Relaxed crystal structures

HgTl (Pm-3m), relaxed in r2SCAN:
{"group": "Pm-3m", "cell": {"a": 3.833}, "sites": [["Hg", "1a", 0, 0, 0], ["Tl", "1b", 0.5, 0.5, 0.5]]}

Pt3Tl (Pm-3m), relaxed in r2SCAN:
{"group": "Pm-3m", "cell": {"a": 4.063}, "sites": [["Tl", "1a", 0, 0, 0], ["Pt", "3c", 0, 0.5, 0.5]]}

Ti3Tl (Pm-3m), relaxed in r2SCAN:
{"group": "Pm-3m", "cell": {"a": 4.223}, "sites": [["Tl", "1a", 0, 0, 0], ["Ti", "3c", 0, 0.5, 0.5]]}

Ti3Tl (Pm-3m), no spin, relaxed in r2SCAN:
{"group": "Pm-3m", "cell": {"a": 4.165}, "sites": [["Tl", "1a", 0, 0, 0], ["Ti", "3c", 0, 0.5, 0.5]]}

Rh3Tl (Pm-3m), relaxed in r2SCAN:
{"group": "Pm-3m", "cell": {"a": 3.961}, "sites": [["Tl", "1a", 0, 0, 0], ["Rh", "3c", 0, 0.5, 0.5]]}
